Relaxed surfaces of Cu7Ag (Fm-3m)

Miller indices refer to the conventional cell with roughly a = 7.4 Å. A slab's termination, or an adsorbate's site, needn't be the most stable one. Unless it was free, the lattice is the bulk crystal's, which may come from another functional.

A (111) slab (3 Ag and 21 Cu atoms), relaxed in r2SCAN with the first 8 atoms held:
24
Lattice="5.1723 0 0 -2.5862 4.4793 0 0 0 24.9579" pbc="T T F"
Cu 1.293 0.747 11.423
Cu 3.879 0.747 11.423
Cu 0 2.986 11.423
Cu 2.586 2.986 11.423
Ag 0 0 13.535
Cu 2.586 0 13.535
Cu -1.293 2.24 13.535
Cu 1.293 2.24 13.535
Cu -1.256 2.261 7.217
Cu 1.256 2.261 7.217
Cu 0 4.436 7.217
Cu 0 0 7.326
Cu 0 1.5 9.341
Ag 2.586 1.493 9.292
Cu -1.287 3.729 9.341
Cu 1.287 3.729 9.341
Cu 0 1.528 15.645
Cu 2.586 1.493 15.577
Cu -1.263 3.716 15.645
Cu 1.263 3.716 15.645
Cu 1.297 0.749 17.613
Cu 3.875 0.749 17.613
Cu 2.586 2.982 17.613
Ag 0 2.986 17.969

A (100) slab (3 Ag and 21 Cu atoms), relaxed in r2SCAN with the first 8 atoms held:
24
Lattice="5.1723 0 0 0 5.1723 0 0 0 23.5434" pbc="T T F"
Cu 1.293 1.293 10.857
Cu 3.879 1.293 10.857
Cu 1.293 3.879 10.857
Cu 3.879 3.879 10.857
Ag 0 0 12.686
Cu 2.586 0 12.686
Cu 0 2.586 12.686
Cu 2.586 2.586 12.686
Cu 1.24 1.24 7.273
Cu 3.932 1.24 7.273
Cu 1.24 3.932 7.273
Cu 3.932 3.932 7.273
Cu 2.586 0 9.03
Cu 0 2.586 9.03
Ag 2.586 2.586 8.995
Cu 0 0 9.072
Cu 1.326 1.326 14.508
Cu 3.847 1.326 14.508
Cu 1.326 3.847 14.508
Cu 3.847 3.847 14.508
Cu 0 0 16.139
Cu 2.586 0 16.177
Cu 0 2.586 16.177
Ag 2.586 2.586 16.543

A (110) slab (4 Ag and 28 Cu atoms), relaxed in r2SCAN:
32
Lattice="5.1723 0 0 0 7.3147 0 0 0 24.7446" pbc="T T F"
Cu 1.266 1.942 7.453
Cu 3.907 1.942 7.453
Ag 2.586 7.142 8.223
Cu 0 3.747 8.498
Cu 0 0.034 8.587
Cu 2.586 3.69 8.626
Cu 1.327 1.763 9.837
Cu 3.845 1.763 9.837
Cu 1.29 5.51 9.771
Cu 3.883 5.51 9.771
Cu 2.586 7.266 11.044
Ag 0 3.643 11.073
Cu 2.586 3.664 11.109
Cu 0 7.283 11.114
Cu 1.298 1.809 12.367
Cu 3.875 1.809 12.367
Cu 1.289 5.467 12.377
Cu 3.884 5.467 12.377
Cu 0 0.007 13.635
Cu 2.586 3.626 13.631
Cu 0 3.609 13.701
Ag 2.586 7.3 13.672
Cu 1.259 5.42 14.908
Cu 3.913 5.42 14.908
Cu 1.297 1.853 14.974
Cu 3.876 1.853 14.974
Cu 0 0.033 16.118
Cu 2.586 0.09 16.246
Cu 2.586 3.692 16.158
Ag 0 3.484 16.522
Cu 1.321 5.599 17.291
Cu 3.852 5.599 17.291

A (331) slab (7 Ag and 49 Cu atoms), relaxed in r2SCAN with the first 20 atoms held:
56
Lattice="5.1723 0 0 2.5862 11.2728 0 0 0 26.1468" pbc="T T F"
Cu 0 0 11.395
Cu 2.586 0 11.395
Cu 1.293 5.636 11.395
Cu 3.879 5.636 11.395
Cu 1.293 2.077 12.234
Cu 3.879 2.077 12.234
Ag 2.586 7.713 12.234
Cu 5.172 7.713 12.234
Cu 2.586 4.153 13.073
Cu 5.172 4.153 13.073
Cu 3.879 9.79 13.073
Cu 6.465 9.79 13.073
Ag 2.586 0.593 13.912
Cu 5.172 0.593 13.912
Cu 3.879 6.23 13.912
Cu 6.465 6.23 13.912
Cu 1.293 2.67 14.752
Cu 3.879 2.67 14.752
Cu 2.586 8.306 14.752
Cu 5.172 8.306 14.752
Cu 1.247 1.124 7.375
Cu 3.925 1.124 7.375
Cu 5.172 3.099 8.036
Cu 2.586 3.04 8.201
Cu 3.84 8.45 8.233
Cu 6.505 8.45 8.233
Ag 5.172 10.611 8.647
Cu 2.586 10.646 8.819
Cu 1.316 5.111 8.865
Cu 3.856 5.111 8.865
Cu 2.586 7.034 9.716
Cu 1.304 1.431 9.768
Cu 3.868 1.431 9.768
Cu 5.172 7.075 9.773
Ag 5.172 3.566 10.531
Cu 2.586 3.581 10.6
Cu 3.891 9.237 10.563
Cu 6.454 9.237 10.563
Cu 2.586 4.743 15.529
Ag 5.172 4.751 15.585
Cu 3.851 10.343 15.593
Cu 6.494 10.343 15.593
Cu 5.172 1.208 16.332
Cu 2.586 1.263 16.446
Cu 3.888 6.881 16.425
Cu 6.457 6.881 16.425
Cu 5.172 8.951 17.193
Cu 1.307 3.303 17.308
Cu 3.865 3.303 17.308
Ag 2.586 8.821 17.536
Cu 2.586 5.365 17.886
Cu 5.172 5.379 18.028
Cu 3.898 11.034 17.972
Cu 6.447 11.034 17.972
Cu 5.172 1.74 18.695
Ag 2.586 1.828 19.069
